Relaxed structures from a DFT study of gaseous Ge(OH)4; name: tetrahydroxygermane

They can include metastable forms and fragments. An ion may have rearranged or come apart. Learned potentials proposed many of the starting structures.

The neutral form of Ge(OH)4 (1 Ge, 4 H and 4 O atoms, singlet), relaxed in ωB97X-D3(BJ):
9
pbc="F F F"
Ge 0.001 0.004 0.002
O 1.744 -0.018 -0.219
H 2.212 -0.279 0.58
O -0.69 1.52 0.559
H -0.92 2.106 -0.168
O -0.349 -1.186 1.247
H -1.17 -1.001 1.712
O -0.7 -0.304 -1.58
H -0.128 -0.843 -2.134

The cation of Ge(OH)4 (1 Ge, 4 H and 4 O atoms, charge +1, doublet), relaxed in ωB97X-D3(BJ):
9
pbc="F F F"
Ge -0.16 0.116 -0.229
O 1.496 -0.285 0.389
H 1.884 -1.118 0.061
O -0.647 1.727 0.056
H -0.196 2.243 0.737
O -0.437 -1.14 1.07
H -0.369 -0.852 1.999
O -0.561 -0.618 -1.712
H -1.01 -0.073 -2.372

The anion of Ge(OH)4 (1 Ge, 4 H and 4 O atoms, charge -1, doublet), relaxed in ωB97X-D3(BJ):
9
pbc="F F F"
Ge -0.275 -0.432 -0.085
O 1.542 -0.3 -0.317
H 1.907 -0.506 0.55
O -0.999 1.157 0.486
H -1.187 1.636 -0.328
O -0.05 -1.024 1.726
H -0.613 -0.437 2.243
O -0.587 0.027 -1.922
H 0.262 -0.121 -2.353
